Relaxed structures from a DFT study of Au on Hf's site in HfO2 (P21/c)

They can include metastable forms, forms that only their symmetry keeps from distorting, and reference structures, such as a clean host or a free molecule. Many lattices were held, and may come from another functional. Learned potentials proposed many of the starting structures, and made any amorphous part.

A supercell with the defect (1 Au, 47 Hf and 96 O atoms, charge -3), relaxed in r2SCAN:
144
Lattice="-4.2489 10.3633 -5.2169 4.2489 10.3633 5.2169 11.0918 -5.1816 -5.2374" pbc="T T T"
O 5.997 6.623 -7.808
O 6.489 3.714 -7.656
O 6.724 9.059 -7.746
O 8.504 0.896 -7.073
O 3.318 6.021 -7.011
O 8.497 11.264 -7.045
Hf 5.142 4.989 -6.789
Hf 5.109 10.116 -6.767
O 8.488 6.04 -6.731
Hf 7.324 2.393 -6.344
Hf 2.196 7.543 -6.314
Hf 7.28 7.514 -6.333
O -1.182 8.571 -6.077
O 8.973 -1.664 -6.012
O 3.898 3.48 -6.014
O 3.909 8.629 -6.025
O 9.02 8.653 -6.037
O 8.948 3.507 -5.825
O 10.731 -3.801 -5.513
O 5.752 1.273 -5.365
O 10.837 1.283 -5.354
O 10.832 11.575 -5.355
O 0.647 6.395 -5.345
O 5.72 6.427 -5.272
O 10.86 6.421 -5.318
O 0.617 11.626 -5.338
O 5.734 11.619 -5.342
O 6.231 3.933 -5.083
O 1.095 9.102 -5.113
O 6.215 9.118 -5.125
O 8.061 1.68 -4.393
O 2.925 6.917 -4.399
O 2.924 12.078 -4.418
O 8.056 12.092 -4.422
O -2.286 12.375 -4.403
O 7.985 6.983 -4.307
Hf 4.677 2.814 -4.155
Hf -0.459 7.91 -4.156
Hf 9.848 -2.464 -4.131
Hf 9.76 2.805 -4.092
Hf 4.665 7.986 -4.141
Hf 9.751 7.97 -4.144
Hf -0.458 13.202 -4.144
Hf 4.649 13.154 -4.145
Hf 9.808 13.224 -4.137
Au -2.204 10.423 -4.015
Hf 6.903 0.191 -3.7
Hf 11.983 0.225 -3.726
Hf 1.773 5.382 -3.701
Hf 6.869 5.404 -3.689
Hf 11.98 5.395 -3.708
Hf 1.732 10.571 -3.688
Hf 6.889 10.588 -3.721
Hf 11.985 10.557 -3.739
Hf 6.872 15.768 -3.698
O 3.476 14.671 -3.452
O 8.606 -0.916 -3.405
O 3.494 4.322 -3.427
O 8.577 4.315 -3.367
O 3.477 9.501 -3.431
O 8.605 9.514 -3.437
O 8.549 14.681 -3.432
O -1.833 8.744 -2.982
O 10.428 11.627 -2.778
O 5.317 1.321 -2.735
O 10.419 1.316 -2.72
O 0.21 6.495 -2.732
O 5.297 6.525 -2.705
O 10.391 6.494 -2.729
O 0.201 11.732 -2.706
O 5.313 11.691 -2.743
O 5.276 16.882 -2.736
O 5.789 -1.345 -2.498
O 0.677 3.85 -2.508
O 5.79 3.841 -2.495
O 10.898 3.843 -2.497
O 5.798 9.03 -2.52
O 10.899 8.994 -2.515
O 0.691 9.053 -2.521
O 0.683 14.227 -2.497
O 5.77 14.2 -2.505
O 2.509 16.396 -1.866
O 7.625 0.844 -1.796
O 2.504 0.875 -1.813
O 7.59 6.021 -1.755
O 2.507 6.061 -1.805
O 12.72 6.067 -1.843
O 2.519 11.244 -1.818
O 7.624 11.232 -1.815
Hf 4.229 10.155 -1.55
Hf 9.359 10.159 -1.552
Hf 4.205 -0.228 -1.518
Hf -0.908 4.956 -1.51
Hf 4.228 4.97 -1.526
Hf 9.332 4.967 -1.511
Hf -1.003 10.092 -1.492
Hf -0.902 15.32 -1.516
Hf 4.206 15.32 -1.544
Hf 1.291 2.379 -1.102
Hf 6.44 2.356 -1.101
Hf 11.565 2.38 -1.082
Hf 1.314 7.573 -1.1
Hf 6.441 7.564 -1.097
Hf 11.572 7.554 -1.091
Hf 1.302 12.72 -1.087
Hf 6.465 12.752 -1.097
Hf 1.287 17.911 -1.107
O 3.069 3.471 -0.85
O 8.161 3.431 -0.823
O 13.186 3.543 -0.795
O 8.163 8.643 -0.833
O 3.043 8.658 -0.82
O 3.035 13.822 -0.816
O 4.865 6.446 -0.111
O 9.976 6.452 -0.118
O 4.888 11.617 -0.147
O 0.182 19.346 -0.026
O 5.372 3.931 0.1
O 10.444 3.934 0.111
O 0.24 3.975 0.088
O 0.238 9.091 0.121
O 5.363 9.112 0.078
O 10.463 9.118 0.102
O 0.257 14.255 0.112
O 5.359 14.27 0.11
O 2.136 17.084 0.658
O 2.065 6.927 0.79
O 7.175 6.928 0.799
O 12.291 6.903 0.797
O 2.094 12.046 0.781
O 7.199 12.086 0.795
Hf 3.787 8.006 1.076
Hf 8.907 7.994 1.075
Hf 3.791 13.16 1.072
Hf 6.005 5.408 1.511
Hf 6.011 10.58 1.496
O 2.66 4.395 1.77
O 2.604 9.48 1.815
O 7.739 9.507 1.786
O 2.597 14.612 1.833
O 4.457 11.685 2.434
O 4.433 6.539 2.491
O 4.954 9.045 2.661
Hf 3.385 10.152 3.725
